Relaxed surfaces of AgMnVO4 (Pnma)

Miller indices refer to the conventional cell with roughly a = 9.8 Å, b = 6.9 Å, c = 5.5 Å. A slab's termination, or an adsorbate's site, needn't be the most stable one. Unless it was free, the lattice is the bulk crystal's, which may come from another functional.

A (010) slab (16 Ag, 16 Mn, 64 O and 16 V atoms), relaxed in r2SCAN+U:
112
Lattice="9.572 0 0 0 10.7269 0 0 0 28.2132" pbc="T T F"
O 1.402 3.585 7.266
O 1.291 8.813 7.342
O 5.584 5.003 7.662
O 5.613 10.329 7.666
Mn 0.339 5.131 7.819
Mn 0.346 10.459 7.844
Ag 3.595 0.085 8.523
O 1.546 1.091 8.625
Ag 3.58 5.5 8.59
V 1.816 2.818 8.742
O 8.244 5.198 8.828
V 1.775 8.14 8.842
O 1.453 6.414 8.865
O 8.254 10.517 8.866
V 6.452 0.042 9.011
V 6.443 5.42 9
Ag 7.988 2.844 9.194
O 3.398 3.168 9.175
Ag 7.985 8.194 9.193
O 3.386 8.488 9.167
O 6.082 1.674 9.367
O 6.069 7.044 9.39
O 0.77 3.573 9.91
O 0.811 8.981 10.012
O 5.975 4.397 10.306
O 5.959 9.775 10.328
Mn 4.784 2.703 10.678
Mn 4.778 8.075 10.694
Mn 9.436 5.2 10.849
Mn 9.372 10.524 10.924
O 3.665 0.892 11.046
O 8.543 1.642 11.138
O 3.695 6.254 11.067
O 8.545 7.018 11.144
Ag 1.427 2.654 12.2
Ag 1.436 8.014 12.244
V 3.062 0.06 12.374
O 1.294 0.245 12.374
O 6.126 2.301 12.421
O 3.614 3.746 12.37
O 8.466 4.119 12.44
Ag 6.179 5.31 12.351
V 3.073 5.415 12.382
O 1.307 5.607 12.355
O 6.119 7.652 12.435
O 3.611 9.119 12.373
Ag 6.148 10.684 12.378
V 7.873 2.475 12.465
V 7.863 7.826 12.481
O 8.429 9.48 12.493
O 3.63 0.852 13.769
O 8.467 1.646 13.814
O 3.625 6.202 13.786
O 8.465 6.99 13.822
Mn 4.699 2.627 14.029
Mn 4.695 7.979 14.039
Mn 0.084 5.302 14.16
Mn 0.087 10.683 14.183
O 1.16 3.539 14.429
O 5.894 4.319 14.371
O 1.154 8.906 14.443
O 5.889 9.672 14.386
O 5.909 1.434 15.726
V 6.485 5.148 15.721
O 5.911 6.8 15.724
V 6.485 10.509 15.729
O 1.163 1.083 15.84
Ag 8.198 2.639 15.831
V 1.716 2.751 15.831
O 3.485 2.923 15.839
O 8.229 4.98 15.774
O 1.161 6.445 15.84
Ag 8.205 8.003 15.832
V 1.714 8.112 15.841
O 3.483 8.285 15.846
O 8.23 10.348 15.78
Ag 3.339 5.335 16.017
Ag 3.347 10.7 15.997
O 5.799 4.328 17.049
O 5.807 9.69 17.061
O 1.111 3.595 17.15
O 1.11 8.954 17.162
Mn 4.969 2.48 17.304
Mn 4.974 7.842 17.304
Mn 9.57 0.045 17.529
Mn 9.568 5.41 17.521
O 8.379 1.745 17.886
O 8.375 7.108 17.887
O 3.993 0.916 18.254
O 3.995 6.288 18.264
O 8.267 4.383 18.824
O 8.269 9.746 18.832
Ag 6.35 0.169 19.005
O 1.377 0.516 19.035
Ag 6.35 5.532 18.997
O 1.375 5.877 19.031
V 7.896 2.754 19.194
V 7.897 8.116 19.199
O 6.093 2.515 19.349
V 2.966 0.163 19.439
V 2.963 5.526 19.441
O 6.097 7.877 19.358
O 3.239 3.8 19.533
O 3.238 9.163 19.54
Ag 1.175 2.838 19.713
Ag 1.178 8.202 19.722
Mn 4.444 2.482 20.387
Mn 4.44 7.837 20.385
O 8.733 2.327 20.545
O 8.738 7.685 20.546
O 3.402 0.912 20.916
O 3.392 6.271 20.922

A (010) slab (16 Ag, 16 Mn, 64 O and 16 V atoms), relaxed in r2SCAN+U:
112
Lattice="9.572 0 0 0 10.7269 0 0 0 28.2132" pbc="T T F"
O 1.506 3.792 5.991
O 1.063 8.655 6.264
O 5.499 5.035 6.389
O 5.667 10.276 6.442
Mn 0.327 5.24 6.531
Mn 0.374 10.471 6.626
O 1.618 1.162 7.106
Ag 3.612 0.005 7.36
V 1.828 2.877 7.409
O 8.195 5.219 7.454
Ag 3.547 5.545 7.453
V 6.407 5.419 7.702
V 1.705 8.079 7.749
O 8.294 10.444 7.691
V 6.484 0.008 7.789
O 1.311 6.364 7.906
Ag 7.975 8.141 7.887
O 3.358 8.389 7.877
Ag 7.991 2.858 7.96
O 3.376 3.189 7.962
O 6.109 1.648 8.107
O 6.042 7.033 8.144
O 0.711 3.505 8.588
O 5.98 4.371 9.008
O 0.932 9.02 8.958
O 5.937 9.774 9.107
Mn 4.795 2.676 9.415
Mn 4.767 8.07 9.453
Mn 9.511 5.23 9.551
Mn 9.339 10.499 9.742
O 3.626 0.881 9.768
O 3.71 6.244 9.85
O 8.545 1.625 9.906
O 8.521 7.01 9.875
Ag 1.426 2.666 10.919
V 3.052 0.063 11.127
O 3.619 3.734 11.138
Ag 6.191 5.285 11.056
O 1.32 5.591 11.125
Ag 1.436 7.986 11.118
O 3.605 9.124 11.131
O 1.287 0.262 11.178
O 6.131 2.313 11.16
V 7.88 2.486 11.215
O 8.495 4.121 11.156
V 3.086 5.403 11.165
O 6.11 7.633 11.198
V 7.854 7.803 11.228
Ag 6.141 10.694 11.154
O 8.403 9.46 11.275
O 3.658 0.859 12.503
O 8.461 1.672 12.581
O 3.63 6.194 12.569
O 8.471 6.967 12.563
Mn 4.715 2.638 12.783
Mn 4.705 7.973 12.806
Mn 0.073 5.277 12.903
Mn 0.089 10.716 12.972
O 5.921 4.328 13.109
O 1.165 3.531 13.19
O 1.134 8.927 13.248
O 5.893 9.668 13.155
O 5.911 1.432 14.487
O 8.239 4.981 14.533
V 6.495 5.151 14.468
O 5.92 6.803 14.477
V 6.488 10.509 14.497
O 1.173 1.084 14.617
Ag 8.203 2.637 14.61
V 1.725 2.753 14.595
O 3.494 2.921 14.593
O 1.164 6.455 14.618
Ag 8.216 8.001 14.571
V 1.718 8.118 14.63
O 3.488 8.292 14.612
O 8.234 10.352 14.555
Ag 3.357 10.704 14.736
Ag 3.338 5.334 14.788
O 5.804 4.325 15.791
O 5.81 9.692 15.83
O 1.125 3.601 15.915
O 1.127 8.952 15.964
Mn 4.971 2.479 16.062
Mn 4.983 7.842 16.063
Mn 0.005 0.041 16.309
Mn 0.003 5.419 16.278
O 8.376 7.119 16.639
O 8.391 1.747 16.662
O 3.991 0.919 17.007
O 3.995 6.281 17.003
O 8.27 4.391 17.58
O 8.265 9.75 17.608
Ag 6.346 5.53 17.743
Ag 6.351 0.178 17.771
O 1.381 0.53 17.816
O 1.38 5.888 17.795
V 7.897 2.765 17.959
V 7.895 8.115 17.958
O 6.094 2.524 18.104
O 6.094 7.87 18.113
V 2.975 0.18 18.207
V 2.971 5.539 18.196
O 3.242 3.813 18.296
O 3.241 9.181 18.318
Ag 1.167 2.854 18.449
Ag 1.171 8.21 18.469
Mn 4.452 2.51 19.158
Mn 4.449 7.866 19.16
O 8.725 2.349 19.318
O 8.73 7.675 19.305
O 3.426 0.932 19.68
O 3.415 6.286 19.673

A (010) slab with H added as an adsorbate (16 Ag, 1 H, 16 Mn, 64 O and 16 V atoms, net moment 1 μB), relaxed in r2SCAN+U with the first 34 atoms held:
113
Lattice="9.572 0 0 0 10.7269 0 0 0 28.2132" pbc="T T F"
O 1.506 3.792 5.991
O 1.063 8.655 6.264
O 5.499 5.035 6.389
O 5.667 10.276 6.442
Mn 0.327 5.24 6.531
Mn 0.374 10.471 6.626
O 1.618 1.162 7.106
Ag 3.612 0.005 7.36
V 1.828 2.877 7.409
O 8.195 5.219 7.454
Ag 3.547 5.545 7.453
V 6.407 5.419 7.702
V 1.705 8.079 7.749
O 8.294 10.444 7.691
V 6.484 0.008 7.789
O 1.311 6.364 7.906
Ag 7.975 8.141 7.887
O 3.358 8.389 7.877
Ag 7.991 2.858 7.96
O 3.376 3.189 7.962
O 6.109 1.648 8.107
O 6.042 7.033 8.144
O 0.711 3.505 8.588
O 5.98 4.371 9.008
O 0.932 9.02 8.958
O 5.937 9.774 9.107
Mn 4.795 2.676 9.415
Mn 4.767 8.07 9.453
Mn 9.511 5.23 9.551
Mn 9.339 10.499 9.742
O 3.626 0.881 9.768
O 3.71 6.244 9.85
O 8.545 1.625 9.906
O 8.521 7.01 9.875
Ag 1.428 2.664 10.922
V 3.052 0.06 11.125
O 3.618 3.734 11.136
Ag 6.193 5.283 11.055
O 1.319 5.588 11.124
Ag 1.439 7.985 11.116
O 3.605 9.123 11.132
O 1.286 0.26 11.181
O 6.133 2.314 11.161
V 7.882 2.485 11.216
O 8.496 4.12 11.159
V 3.085 5.404 11.165
O 6.107 7.632 11.201
V 7.851 7.804 11.227
Ag 6.139 10.69 11.158
O 8.4 9.461 11.274
O 3.663 0.859 12.498
O 8.466 1.668 12.579
O 3.623 6.196 12.57
O 8.468 6.969 12.564
Mn 4.715 2.644 12.772
Mn 4.715 7.959 12.831
Mn 0.068 5.273 12.894
Mn 0.094 10.717 12.98
O 5.905 4.346 13.116
O 1.161 3.528 13.201
O 1.123 8.916 13.246
O 5.892 9.661 13.164
O 5.926 1.439 14.462
O 8.24 4.967 14.511
V 6.496 5.166 14.47
O 5.9 6.812 14.496
V 6.49 10.512 14.499
O 1.179 1.083 14.622
Ag 8.211 2.634 14.608
V 1.736 2.75 14.599
O 3.503 2.925 14.577
O 1.162 6.446 14.614
Ag 8.191 8.013 14.568
V 1.697 8.11 14.632
O 3.466 8.295 14.63
O 8.237 10.358 14.566
Ag 3.351 10.694 14.703
Ag 3.348 5.336 14.789
O 5.829 4.33 15.8
O 5.818 9.715 15.843
O 1.148 3.594 15.932
Mn 5.007 2.488 16.024
O 1.077 8.94 15.963
Mn 4.93 7.859 16.122
Mn 9.557 0.049 16.332
Mn 9.569 5.367 16.257
O 8.32 7.004 16.571
O 8.405 1.778 16.673
O 3.954 0.983 16.938
O 3.926 6.208 17.011
O 8.28 4.397 17.666
Ag 6.332 5.539 17.736
O 8.273 9.796 17.722
Ag 6.337 0.168 17.82
O 1.399 0.471 17.84
O 1.309 5.867 17.831
V 7.905 8.116 17.825
V 7.883 2.761 17.985
O 6.053 7.847 18.038
V 3.025 0.14 18.128
O 6.076 2.518 18.089
O 3.359 9.149 18.087
V 2.905 5.551 18.247
Ag 1.226 8.283 18.345
Ag 1.146 2.776 18.493
O 3.161 3.832 18.48
Mn 4.424 2.484 19.132
Mn 4.471 7.876 19.155
O 8.882 7.535 19.34
O 8.68 2.306 19.351
H 9.014 6.581 19.399
O 3.537 0.799 19.624
O 3.324 6.395 19.684

A (010) slab with H added as an adsorbate (16 Ag, 1 H, 16 Mn, 64 O and 16 V atoms, net moment 1 μB), relaxed in r2SCAN+U with the first 34 atoms held:
113
Lattice="9.572 0 0 0 10.7269 0 0 0 28.2132" pbc="T T F"
O 1.506 3.792 5.991
O 1.063 8.655 6.264
O 5.499 5.035 6.389
O 5.667 10.276 6.442
Mn 0.327 5.24 6.531
Mn 0.374 10.471 6.626
O 1.618 1.162 7.106
Ag 3.612 0.005 7.36
V 1.828 2.877 7.409
O 8.195 5.219 7.454
Ag 3.547 5.545 7.453
V 6.407 5.419 7.702
V 1.705 8.079 7.749
O 8.294 10.444 7.691
V 6.484 0.008 7.789
O 1.311 6.364 7.906
Ag 7.975 8.141 7.887
O 3.358 8.389 7.877
Ag 7.991 2.858 7.96
O 3.376 3.189 7.962
O 6.109 1.648 8.107
O 6.042 7.033 8.144
O 0.711 3.505 8.588
O 5.98 4.371 9.008
O 0.932 9.02 8.958
O 5.937 9.774 9.107
Mn 4.795 2.676 9.415
Mn 4.767 8.07 9.453
Mn 9.511 5.23 9.551
Mn 9.339 10.499 9.742
O 3.626 0.881 9.768
O 3.71 6.244 9.85
O 8.545 1.625 9.906
O 8.521 7.01 9.875
Ag 1.432 2.664 10.915
V 3.051 0.063 11.128
O 3.621 3.735 11.14
Ag 6.187 5.283 11.058
O 1.32 5.59 11.124
Ag 1.433 7.989 11.129
O 3.603 9.123 11.133
O 1.286 0.262 11.182
O 6.132 2.314 11.16
V 7.881 2.485 11.216
O 8.496 4.12 11.158
V 3.087 5.404 11.165
O 6.108 7.634 11.198
V 7.853 7.804 11.227
Ag 6.141 10.694 11.153
O 8.401 9.459 11.273
O 3.657 0.857 12.504
O 8.459 1.672 12.584
O 3.629 6.202 12.565
O 8.475 6.965 12.559
Mn 4.718 2.631 12.789
Mn 4.708 7.982 12.809
Mn 0.069 5.266 12.889
Mn 0.094 0.001 12.989
O 5.912 4.328 13.113
O 1.172 3.526 13.19
O 5.901 9.676 13.158
O 1.12 8.931 13.259
O 5.904 1.445 14.491
O 8.245 4.963 14.509
V 6.502 5.157 14.462
O 5.925 6.809 14.458
V 6.486 10.522 14.501
O 1.177 1.082 14.622
Ag 8.202 2.626 14.624
V 1.728 2.748 14.597
O 3.496 2.913 14.602
O 1.167 6.465 14.618
Ag 8.222 8.02 14.555
V 1.711 8.126 14.64
O 3.478 8.315 14.611
O 8.235 10.367 14.581
Ag 3.338 5.322 14.75
Ag 3.358 10.717 14.762
O 5.824 4.34 15.798
O 5.811 9.707 15.83
O 1.122 3.597 15.916
O 1.103 8.954 15.981
Mn 4.983 2.504 16.075
Mn 4.979 7.831 16.054
Mn 0.003 5.39 16.254
Mn 9.538 0.047 16.356
O 8.332 7.042 16.576
O 8.374 1.768 16.689
O 3.877 6.274 16.907
O 4.043 0.952 17.067
O 8.3 4.412 17.647
Ag 6.311 0.183 17.817
O 1.399 0.551 17.795
Ag 6.331 5.522 17.753
O 1.314 5.866 17.85
V 7.89 8.116 17.847
O 8.238 9.8 17.751
V 7.902 2.783 17.999
O 6.037 7.816 17.992
O 6.1 2.593 18.14
V 2.985 0.226 18.243
V 2.939 5.545 18.164
O 3.236 3.823 18.269
Ag 1.215 8.257 18.351
O 3.272 9.239 18.371
Ag 1.166 2.86 18.461
Mn 4.483 7.884 19.141
Mn 4.45 2.548 19.169
O 8.728 2.346 19.354
H 9.036 6.567 19.365
O 8.867 7.519 19.357
O 3.447 6.296 19.62
O 3.382 1.004 19.717

A (010) slab with H added as an adsorbate (16 Ag, 1 H, 16 Mn, 64 O and 16 V atoms, net moment 1 μB), relaxed in r2SCAN+U with the first 34 atoms held:
113
Lattice="9.572 0 0 0 10.7269 0 0 0 28.2132" pbc="T T F"
O 1.506 3.792 5.991
O 1.063 8.655 6.264
O 5.499 5.035 6.389
O 5.667 10.276 6.442
Mn 0.327 5.24 6.531
Mn 0.374 10.471 6.626
O 1.618 1.162 7.106
Ag 3.612 0.005 7.36
V 1.828 2.877 7.409
O 8.195 5.219 7.454
Ag 3.547 5.545 7.453
V 6.407 5.419 7.702
V 1.705 8.079 7.749
O 8.294 10.444 7.691
V 6.484 0.008 7.789
O 1.311 6.364 7.906
Ag 7.975 8.141 7.887
O 3.358 8.389 7.877
Ag 7.991 2.858 7.96
O 3.376 3.189 7.962
O 6.109 1.648 8.107
O 6.042 7.033 8.144
O 0.711 3.505 8.588
O 5.98 4.371 9.008
O 0.932 9.02 8.958
O 5.937 9.774 9.107
Mn 4.795 2.676 9.415
Mn 4.767 8.07 9.453
Mn 9.511 5.23 9.551
Mn 9.339 10.499 9.742
O 3.626 0.881 9.768
O 3.71 6.244 9.85
O 8.545 1.625 9.906
O 8.521 7.01 9.875
Ag 1.413 2.656 10.896
V 3.061 0.054 11.118
O 3.617 3.726 11.115
Ag 6.193 5.26 11.086
O 1.315 5.587 11.121
Ag 1.451 7.97 11.08
O 3.619 9.117 11.124
O 1.296 0.252 11.175
O 6.124 2.3 11.164
V 7.873 2.475 11.218
O 8.483 4.115 11.171
V 3.08 5.396 11.158
O 6.111 7.625 11.193
V 7.854 7.797 11.236
Ag 6.131 10.655 11.213
O 8.396 9.46 11.278
O 3.701 0.862 12.474
O 8.452 1.637 12.57
O 3.634 6.165 12.566
O 8.446 6.97 12.586
Mn 4.686 2.676 12.748
Mn 4.734 7.93 12.802
Mn 0.048 5.266 12.909
Mn 0.071 10.678 12.937
O 1.157 3.519 13.149
O 5.914 4.309 13.169
O 1.112 8.884 13.203
O 5.903 9.615 13.257
O 1.208 1.06 14.544
V 1.737 2.741 14.546
O 3.505 2.935 14.549
V 6.452 5.142 14.546
O 1.141 6.409 14.542
O 5.879 6.795 14.504
O 3.458 8.266 14.547
O 6.004 1.333 14.585
Ag 8.159 2.662 14.551
O 8.213 4.999 14.596
V 1.691 8.059 14.568
O 8.308 10.258 14.558
V 6.566 10.419 14.597
Ag 3.412 10.651 14.579
Ag 8.208 7.882 14.707
Ag 3.316 5.318 14.833
O 1.104 3.56 15.863
O 5.775 4.346 15.872
O 1.093 8.861 15.931
Mn 4.879 7.889 16.015
O 6.01 9.555 15.977
Mn 4.987 2.437 16.052
Mn 0.201 0.041 16.198
Mn 9.432 5.319 16.333
O 8.524 1.661 16.522
O 3.85 0.824 16.667
O 8.229 7.091 16.877
O 4.041 6.393 17.069
O 8.239 4.214 17.646
O 1.362 5.88 17.598
O 8.521 9.869 17.848
O 1.491 0.278 17.915
O 6.131 2.209 17.913
V 7.924 2.536 17.86
V 3.187 0.134 18.088
V 2.913 5.549 18.126
Ag 6.112 10.605 18.09
O 3.19 3.822 18.211
V 8.083 8.096 18.247
O 3.717 9.18 18.233
Ag 1.523 8.238 18.293
Ag 1.236 2.665 18.396
Ag 6.32 5.199 18.44
H 8.947 10.379 18.559
O 6.453 8.148 18.855
Mn 4.666 7.495 19.106
O 8.748 1.983 19.183
Mn 4.682 2.861 19.198
O 3.778 1.079 19.388
O 9.151 7.662 19.389
O 3.163 6.336 19.62

A (010) slab with H added as an adsorbate (16 Ag, 1 H, 16 Mn, 64 O and 16 V atoms, net moment 1 μB), relaxed in r2SCAN+U with the first 34 atoms held:
113
Lattice="9.572 0 0 0 10.7269 0 0 0 28.2132" pbc="T T F"
O 1.506 3.792 5.991
O 1.063 8.655 6.264
O 5.499 5.035 6.389
O 5.667 10.276 6.442
Mn 0.327 5.24 6.531
Mn 0.374 10.471 6.626
O 1.618 1.162 7.106
Ag 3.612 0.005 7.36
V 1.828 2.877 7.409
O 8.195 5.219 7.454
Ag 3.547 5.545 7.453
V 6.407 5.419 7.702
V 1.705 8.079 7.749
O 8.294 10.444 7.691
V 6.484 0.008 7.789
O 1.311 6.364 7.906
Ag 7.975 8.141 7.887
O 3.358 8.389 7.877
Ag 7.991 2.858 7.96
O 3.376 3.189 7.962
O 6.109 1.648 8.107
O 6.042 7.033 8.144
O 0.711 3.505 8.588
O 5.98 4.371 9.008
O 0.932 9.02 8.958
O 5.937 9.774 9.107
Mn 4.795 2.676 9.415
Mn 4.767 8.07 9.453
Mn 9.511 5.23 9.551
Mn 9.339 10.499 9.742
O 3.626 0.881 9.768
O 3.71 6.244 9.85
O 8.545 1.625 9.906
O 8.521 7.01 9.875
Ag 1.414 2.656 10.921
V 3.06 0.051 11.116
O 3.621 3.723 11.118
Ag 6.195 5.255 11.092
O 1.315 5.578 11.126
Ag 1.452 7.966 11.069
O 3.615 9.117 11.116
O 1.295 0.254 11.177
O 6.131 2.305 11.166
V 7.88 2.474 11.222
O 8.491 4.113 11.178
V 3.08 5.393 11.152
O 6.108 7.62 11.193
V 7.851 7.795 11.237
Ag 6.127 10.656 11.209
O 8.392 9.459 11.276
O 3.71 0.855 12.472
O 3.642 6.178 12.549
O 8.46 1.638 12.576
O 8.43 6.971 12.592
Mn 4.705 2.666 12.744
Mn 4.751 7.929 12.827
Mn 0.041 5.269 12.921
Mn 0.058 10.661 12.932
O 1.158 3.519 13.186
O 5.913 4.32 13.191
O 1.086 8.866 13.186
O 5.917 9.607 13.246
O 3.524 2.887 14.541
V 1.675 8.047 14.549
O 3.439 8.288 14.517
O 1.212 1.048 14.561
O 6.018 1.323 14.576
V 1.753 2.723 14.567
Ag 8.178 2.669 14.56
O 8.223 5.019 14.618
V 6.462 5.159 14.565
O 1.111 6.397 14.562
O 5.864 6.797 14.568
O 8.314 10.24 14.565
V 6.57 10.399 14.598
Ag 3.428 10.657 14.588
Ag 3.326 5.263 14.676
Ag 8.176 7.86 14.758
O 1.157 3.541 15.907
O 5.836 4.332 15.905
O 1.082 8.84 15.911
Mn 5.048 2.449 16.025
O 6 9.537 15.962
Mn 4.728 7.908 16.108
Mn 0.178 0.012 16.19
Mn 9.507 5.341 16.348
O 8.494 1.642 16.534
O 3.914 0.874 16.702
O 3.759 6.191 16.738
O 8.263 7.133 16.964
O 8.257 4.219 17.61
O 1.561 0.177 17.849
O 1.307 5.751 17.828
V 7.951 2.558 17.876
O 3.77 8.977 17.861
O 8.64 9.835 17.876
O 6.156 2.253 17.996
Ag 6.442 5.608 17.993
V 3.24 10.67 17.976
V 2.947 5.517 18.1
Ag 6.22 10.651 18.067
Ag 1.286 2.606 18.313
O 3.266 3.796 18.345
Ag 1.528 8.132 18.265
V 8.096 8.111 18.369
H 9.007 10.378 18.594
Mn 4.517 2.493 19.081
Mn 4.948 7.543 19.131
O 6.527 8.557 19.078
O 8.818 2.019 19.18
O 3.827 0.667 19.414
O 3.413 6.446 19.469
O 9.165 7.662 19.495

A (010) slab with H added as an adsorbate (16 Ag, 1 H, 16 Mn, 64 O and 16 V atoms, net moment 1 μB), relaxed in r2SCAN+U with the first 34 atoms held:
113
Lattice="9.572 0 0 0 10.7269 0 0 0 28.2132" pbc="T T F"
O 1.506 3.792 5.991
O 1.063 8.655 6.264
O 5.499 5.035 6.389
O 5.667 10.276 6.442
Mn 0.327 5.24 6.531
Mn 0.374 10.471 6.626
O 1.618 1.162 7.106
Ag 3.612 0.005 7.36
V 1.828 2.877 7.409
O 8.195 5.219 7.454
Ag 3.547 5.545 7.453
V 6.407 5.419 7.702
V 1.705 8.079 7.749
O 8.294 10.444 7.691
V 6.484 0.008 7.789
O 1.311 6.364 7.906
Ag 7.975 8.141 7.887
O 3.358 8.389 7.877
Ag 7.991 2.858 7.96
O 3.376 3.189 7.962
O 6.109 1.648 8.107
O 6.042 7.033 8.144
O 0.711 3.505 8.588
O 5.98 4.371 9.008
O 0.932 9.02 8.958
O 5.937 9.774 9.107
Mn 4.795 2.676 9.415
Mn 4.767 8.07 9.453
Mn 9.511 5.23 9.551
Mn 9.339 10.499 9.742
O 3.626 0.881 9.768
O 3.71 6.244 9.85
O 8.545 1.625 9.906
O 8.521 7.01 9.875
Ag 1.415 2.662 10.941
Ag 6.201 5.285 11.046
V 3.058 0.056 11.12
O 3.61 3.726 11.121
O 1.315 5.584 11.127
Ag 1.445 7.976 11.089
O 3.609 9.119 11.125
O 1.292 0.259 11.19
O 6.134 2.307 11.161
V 7.883 2.478 11.22
O 8.498 4.114 11.167
V 3.081 5.4 11.163
O 6.109 7.631 11.192
V 7.853 7.802 11.233
Ag 6.135 10.671 11.19
O 8.397 9.459 11.272
O 3.7 0.862 12.478
O 8.47 1.657 12.58
O 3.623 6.172 12.572
O 8.448 6.971 12.582
Mn 4.703 2.676 12.737
Mn 4.733 7.931 12.818
Mn 0.05 5.269 12.899
Mn 0.09 10.704 12.983
O 5.921 4.351 13.101
O 1.147 3.536 13.226
O 1.09 8.882 13.213
O 5.915 9.618 13.208
O 6.004 1.366 14.505
O 3.53 2.94 14.526
V 6.465 5.177 14.474
O 5.849 6.811 14.519
O 1.207 1.093 14.625
Ag 8.219 2.641 14.601
V 1.767 2.76 14.605
O 8.216 4.988 14.552
O 1.167 6.403 14.624
V 1.685 8.079 14.587
O 3.451 8.285 14.553
O 8.287 10.296 14.575
V 6.542 10.436 14.552
Ag 3.383 10.675 14.598
Ag 8.18 7.928 14.663
Ag 3.358 5.353 14.895
O 5.752 4.346 15.779
O 1.121 8.905 15.93
O 5.911 9.614 15.914
Mn 5.073 2.46 15.985
O 1.226 3.612 15.958
Mn 4.771 7.913 16.117
Mn 0.098 0.019 16.328
Mn 9.547 5.379 16.261
O 8.53 1.737 16.635
O 3.895 0.99 16.701
O 8.282 7.058 16.753
O 4.217 6.348 17.365
O 8.247 4.355 17.6
Ag 6.366 5.565 17.747
O 8.461 9.708 17.682
O 3.664 9.098 17.781
Ag 6.456 0.018 17.921
O 1.542 0.35 17.895
V 7.94 2.699 17.929
O 1.283 5.832 17.908
V 3.213 0.072 17.967
O 6.142 2.359 17.994
V 8.134 8.091 18.139
Ag 1.255 2.699 18.422
Ag 1.538 8.456 18.436
V 3.029 5.563 18.556
H 0.649 6.13 18.599
O 3.235 3.817 18.774
O 6.501 7.997 18.784
Mn 4.619 7.84 19.125
Mn 4.569 2.482 19.164
O 8.749 2.283 19.297
O 9.268 7.581 19.263
O 3.896 0.65 19.427
O 3.272 6.629 19.878

A (010) slab with H added as an adsorbate (16 Ag, 1 H, 16 Mn, 64 O and 16 V atoms, net moment 1 μB), relaxed in r2SCAN+U with the first 34 atoms held:
113
Lattice="9.572 0 0 0 10.7269 0 0 0 28.2132" pbc="T T F"
O 1.506 3.792 5.991
O 1.063 8.655 6.264
O 5.499 5.035 6.389
O 5.667 10.276 6.442
Mn 0.327 5.24 6.531
Mn 0.374 10.471 6.626
O 1.618 1.162 7.106
Ag 3.612 0.005 7.36
V 1.828 2.877 7.409
O 8.195 5.219 7.454
Ag 3.547 5.545 7.453
V 6.407 5.419 7.702
V 1.705 8.079 7.749
O 8.294 10.444 7.691
V 6.484 0.008 7.789
O 1.311 6.364 7.906
Ag 7.975 8.141 7.887
O 3.358 8.389 7.877
Ag 7.991 2.858 7.96
O 3.376 3.189 7.962
O 6.109 1.648 8.107
O 6.042 7.033 8.144
O 0.711 3.505 8.588
O 5.98 4.371 9.008
O 0.932 9.02 8.958
O 5.937 9.774 9.107
Mn 4.795 2.676 9.415
Mn 4.767 8.07 9.453
Mn 9.511 5.23 9.551
Mn 9.339 10.499 9.742
O 3.626 0.881 9.768
O 3.71 6.244 9.85
O 8.545 1.625 9.906
O 8.521 7.01 9.875
Ag 1.438 2.648 10.84
V 3.044 0.054 11.118
O 6.13 2.306 11.15
O 3.633 3.73 11.124
Ag 6.179 5.264 11.089
O 1.325 5.588 11.12
Ag 1.432 7.979 11.132
O 3.605 9.115 11.122
O 1.282 0.249 11.175
V 7.878 2.482 11.225
O 8.482 4.122 11.156
V 3.091 5.394 11.157
O 6.115 7.627 11.199
V 7.858 7.796 11.233
Ag 6.143 10.686 11.157
O 8.407 9.459 11.29
O 3.655 0.851 12.488
O 8.421 1.691 12.619
O 3.661 6.187 12.551
O 8.479 6.95 12.558
Mn 4.738 2.607 12.786
Mn 4.708 7.986 12.779
Mn 0.055 5.233 12.874
Mn 0.03 10.693 12.958
O 1.175 3.49 13.084
O 5.931 4.275 13.156
O 5.892 9.683 13.172
O 1.108 8.917 13.26
O 1.153 1.036 14.529
O 5.829 1.436 14.533
V 1.702 2.702 14.489
O 8.284 4.906 14.519
V 6.544 5.075 14.515
O 6 6.738 14.476
Ag 8.224 8.025 14.543
V 6.446 10.533 14.53
O 3.468 2.892 14.552
O 1.205 6.437 14.598
V 1.744 8.105 14.621
O 3.514 8.304 14.557
O 8.201 10.382 14.613
Ag 3.369 5.299 14.697
Ag 3.302 10.675 14.682
Ag 8.166 2.54 14.793
O 1.081 3.546 15.797
O 5.742 9.72 15.847
O 5.901 4.249 15.868
Mn 5.102 7.819 15.987
O 1.175 8.921 15.974
Mn 4.791 2.519 16.119
Mn 0.093 5.406 16.239
Mn 9.56 0.048 16.34
O 8.496 7.1 16.575
O 3.952 6.379 16.792
O 8.26 1.684 16.913
O 1.672 0.62 17.437
O 4.507 1.091 17.592
O 8.525 4.374 17.609
O 8.335 9.678 17.655
Ag 6.512 0.178 17.83
O 3.63 3.721 17.772
O 1.526 5.714 17.796
Ag 6.44 5.334 17.943
V 7.979 8.017 17.926
V 3.175 5.413 17.98
O 6.188 7.687 18.027
V 8.151 2.834 18.243
Ag 1.455 2.964 18.161
V 3.035 0.154 18.292
Ag 1.294 8.049 18.434
O 3.27 9.179 18.675
O 6.533 2.952 18.945
Mn 4.668 2.545 19.15
Mn 4.544 7.751 19.087
O 8.818 7.534 19.256
O 9.28 2.42 19.386
O 3.752 5.984 19.489
O 3.272 1.245 19.881
H 2.556 1.337 20.517
